Relaxed point defects in Hg2CdSe3 (Cc)

Each is one defect in a periodic cell, named by the atoms that it adds and removes. Nearby atoms may have rearranged, and its site needn't be the most stable one. Unless it was free, the lattice is the bulk crystal's, which may come from another functional.

One Se vacancy (Cd8Hg16Se23, charge +2), relaxed in r2SCAN+rVV10:
47
Lattice="6.264 -6.5013 -7.0824 6.264 6.5013 -7.0824 8.7494 -6.5013 7.0808" pbc="T T T"
Hg 11.355 -1.12 -10.569
Hg 15.146 -3.255 -10.518
Se 9.998 -3.254 -9.817
Se 13.856 -1.051 -9.798
Se 10.022 1.051 -9.814
Hg 10.355 -3.762 -7.308
Hg 10.296 1.609 -7.307
Cd 13.837 -1.093 -7.191
Hg 13.756 -5.368 -6.996
Hg 17.5 -3.304 -6.996
Se 16.285 -5.486 -6.202
Se 8.721 -5.418 -6.182
Se 12.553 0.989 -6.181
Se 12.572 -3.157 -6.133
Se 8.718 3.257 -6.131
Hg 12.52 -7.585 -3.655
Cd 8.853 -5.383 -3.552
Cd 16.261 -5.375 -3.569
Cd 4.99 1.061 -3.573
Hg 4.934 -3.174 -3.501
Cd 12.468 1.115 -3.545
Hg 12.446 -3.315 -3.437
Hg 8.692 -1.091 -2.852
Se 15.052 -7.557 -2.73
Se 15.012 -3.249 -2.714
Se 11.28 -1.065 -2.657
Se 11.355 -9.729 -2.602
Se 11.286 -5.482 -2.603
Se 7.47 -3.339 -2.636
Se 3.737 -1.032 -2.605
Se 7.466 1.16 -2.631
Cd 14.405 -7.585 -0.252
Hg 14.956 -11.948 -0.064
Hg 14.994 -3.222 -0.095
Cd 3.694 -1.094 0.049
Cd 11.358 -1.077 -0.007
Hg 11.198 -5.382 0.087
Hg 7.523 -3.308 0.076
Se 6.236 -1.095 0.8
Se 13.791 -9.779 0.92
Se 10.018 -7.6 0.871
Se 13.773 -5.376 0.886
Se 10.035 -3.179 0.888
Se 13.807 -1.097 0.92
Hg 10.005 -7.591 3.522
Hg 9.914 -3.311 3.546
Se 8.708 -5.459 4.39

One Se vacancy (Cd8Hg16Se23), loosely relaxed in r2SCAN+rVV10:
47
Lattice="6.264 -6.5013 -7.0824 6.264 6.5013 -7.0824 8.7494 -6.5013 7.0808" pbc="T T T"
Hg 11.233 -0.835 -10.599
Se 10.049 -3.178 -9.854
Se 13.796 -1.03 -9.763
Se 10.002 1.174 -9.518
Hg 10.308 -3.749 -7.334
Cd 13.783 -0.973 -7.112
Cd 6.57 -0.888 -7.117
Hg 13.83 -5.361 -7.026
Hg 6.481 3.361 -6.969
Hg 9.188 0.016 -6.738
Se 16.386 -5.367 -6.253
Se 12.142 0.895 -6.278
Se 8.987 3.086 -6.313
Se 8.702 -5.457 -6.217
Se 12.568 -3.168 -6.164
Cd 12.496 1.09 -3.687
Hg 8.817 3.409 -3.732
Cd 8.845 -5.4 -3.567
Cd 16.401 -5.334 -3.613
Hg 4.879 -3.265 -3.573
Cd 5.045 1.122 -3.614
Hg 12.586 -7.613 -3.537
Hg 12.527 -3.268 -3.442
Hg 8.659 -1.084 -2.938
Se 11.308 -9.763 -2.687
Se 15.114 -7.481 -2.686
Se 11.273 -1.051 -2.651
Se 3.799 -0.993 -2.652
Se 7.539 1.231 -2.672
Se 11.303 -5.449 -2.636
Se 7.464 -3.337 -2.645
Se 15.052 -3.262 -2.627
Hg 14.831 -11.8 -0.009
Hg 11.34 -9.629 -0.028
Cd 3.768 -1.126 0.014
Cd 11.25 -1.133 0.02
Hg 11.281 -5.366 0.07
Hg 7.21 -3.475 0.091
Se 13.843 -5.356 0.835
Se 9.879 -3.253 0.829
Se 13.912 -9.488 0.856
Se 10.002 -7.541 0.906
Se 6.303 -1.067 0.855
Se 13.761 -1.056 0.881
Hg 9.941 -3.231 3.51
Hg 10.002 -7.579 3.616
Se 8.699 -5.394 4.393

One Se vacancy (Cd8Hg16Se23, charge +2), relaxed in HSE06:
47
Lattice="6.264 -6.5013 -7.0824 6.264 6.5013 -7.0824 8.7494 -6.5013 7.0808" pbc="T T T"
Hg 11.36 -1.118 -10.578
Hg 15.148 -3.262 -10.528
Se 10.004 -3.256 -9.806
Se 13.852 -1.062 -9.784
Se 10.028 1.06 -9.809
Hg 10.339 -3.735 -7.304
Hg 10.284 1.587 -7.303
Cd 13.832 -1.091 -7.175
Hg 13.763 -5.377 -6.999
Hg 17.505 -3.297 -7.007
Se 16.284 -5.468 -6.2
Se 8.734 -5.412 -6.189
Se 12.548 1.011 -6.186
Se 12.564 -3.179 -6.144
Se 8.73 3.252 -6.139
Hg 12.52 -7.582 -3.657
Cd 8.845 -5.386 -3.552
Cd 16.259 -5.384 -3.562
Cd 4.993 1.058 -3.571
Hg 4.944 -3.174 -3.511
Cd 12.467 1.109 -3.544
Hg 12.446 -3.313 -3.445
Hg 8.691 -1.088 -2.868
Se 15.038 -7.563 -2.718
Se 15.008 -3.251 -2.706
Se 11.271 -1.07 -2.651
Se 11.349 -9.733 -2.613
Se 11.285 -5.475 -2.613
Se 7.473 -3.329 -2.631
Se 3.734 -1.04 -2.612
Se 7.472 1.156 -2.625
Cd 14.424 -7.583 -0.237
Hg 14.968 -11.945 -0.063
Hg 15.002 -3.225 -0.091
Cd 11.342 -1.078 0.001
Hg 11.209 -5.387 0.078
Hg 7.523 -3.298 0.071
Cd 3.691 -1.092 0.051
Se 6.233 -1.092 0.813
Se 13.784 -9.775 0.914
Se 10.023 -7.596 0.873
Se 13.77 -5.381 0.884
Se 10.027 -3.198 0.892
Se 13.802 -1.094 0.906
Hg 10.005 -7.59 3.519
Hg 9.919 -3.305 3.55
Se 8.713 -5.453 4.394

One Se vacancy (Cd8Hg16Se23), relaxed in HSE06:
47
Lattice="6.264 -6.5013 -7.0824 6.264 6.5013 -7.0824 8.7494 -6.5013 7.0808" pbc="T T T"
Hg 11.244 -0.849 -10.606
Se 10.042 -3.186 -9.843
Se 13.799 -1.034 -9.772
Se 10.005 1.159 -9.564
Hg 10.304 -3.744 -7.335
Cd 13.792 -0.999 -7.116
Cd 6.535 -0.9 -7.112
Hg 13.84 -5.365 -7.031
Hg 6.465 3.368 -6.98
Hg 9.206 0.032 -6.745
Se 12.196 0.904 -6.264
Se 8.95 3.121 -6.293
Se 8.718 -5.456 -6.222
Se 16.38 -5.364 -6.244
Se 12.562 -3.195 -6.166
Cd 12.495 1.088 -3.661
Hg 8.818 3.403 -3.721
Cd 8.84 -5.399 -3.57
Cd 16.384 -5.337 -3.606
Hg 4.881 -3.259 -3.562
Cd 5.041 1.123 -3.608
Hg 12.592 -7.599 -3.539
Hg 12.527 -3.275 -3.447
Hg 8.659 -1.081 -2.937
Se 11.311 -9.743 -2.69
Se 15.113 -7.497 -2.688
Se 3.787 -0.991 -2.655
Se 7.533 1.22 -2.662
Se 11.299 -5.444 -2.638
Se 7.464 -3.328 -2.65
Se 15.046 -3.245 -2.631
Se 11.266 -1.068 -2.647
Hg 14.853 -11.815 -0.018
Hg 11.329 -9.628 -0.037
Cd 3.766 -1.12 0.01
Cd 11.247 -1.128 0.023
Hg 11.289 -5.367 0.063
Hg 7.226 -3.443 0.076
Se 13.837 -5.347 0.846
Se 9.891 -3.26 0.836
Se 13.886 -9.528 0.867
Se 10.01 -7.536 0.905
Se 6.295 -1.053 0.864
Se 13.762 -1.049 0.884
Hg 9.95 -3.235 3.507
Hg 10.006 -7.574 3.606
Se 8.708 -5.393 4.394

One Se vacancy (Cd8Hg16Se23, charge +1, atomic moments summing to 0.6 μB), relaxed in HSE06:
47
Lattice="6.264 -6.5013 -7.0824 6.264 6.5013 -7.0824 8.7494 -6.5013 7.0808" pbc="T T T"
Hg 11.351 -1.113 -10.584
Hg 15.138 -3.253 -10.54
Se 10.006 -3.254 -9.809
Se 13.844 -1.058 -9.777
Se 10.023 1.06 -9.807
Hg 10.339 -3.736 -7.301
Hg 10.281 1.568 -7.295
Cd 13.829 -1.09 -7.171
Hg 13.767 -5.378 -7.004
Hg 17.504 -3.297 -7.01
Se 16.287 -5.473 -6.193
Se 8.726 -5.406 -6.177
Se 12.55 1.008 -6.177
Se 12.567 -3.174 -6.142
Se 8.726 3.246 -6.14
Hg 12.518 -7.583 -3.644
Cd 16.26 -5.378 -3.557
Cd 4.99 1.056 -3.571
Cd 8.84 -5.392 -3.547
Hg 12.457 -3.31 -3.456
Hg 4.946 -3.176 -3.517
Cd 12.469 1.108 -3.539
Hg 8.698 -1.087 -2.879
Se 15.048 -7.563 -2.719
Se 15.011 -3.25 -2.705
Se 11.344 -9.736 -2.611
Se 11.281 -5.468 -2.614
Se 7.475 -3.327 -2.642
Se 11.276 -1.071 -2.65
Se 3.734 -1.041 -2.606
Se 7.469 1.155 -2.636
Cd 14.415 -7.583 -0.238
Hg 14.969 -11.949 -0.062
Hg 15.005 -3.222 -0.087
Cd 11.347 -1.077 0.005
Hg 11.205 -5.388 0.073
Hg 7.53 -3.298 0.065
Cd 3.69 -1.09 0.053
Se 6.233 -1.094 0.814
Se 13.788 -9.778 0.91
Se 10.018 -7.598 0.872
Se 13.772 -5.379 0.887
Se 10.034 -3.192 0.89
Se 13.799 -1.096 0.908
Hg 10.001 -7.588 3.52
Hg 9.933 -3.309 3.547
Se 8.71 -5.451 4.392
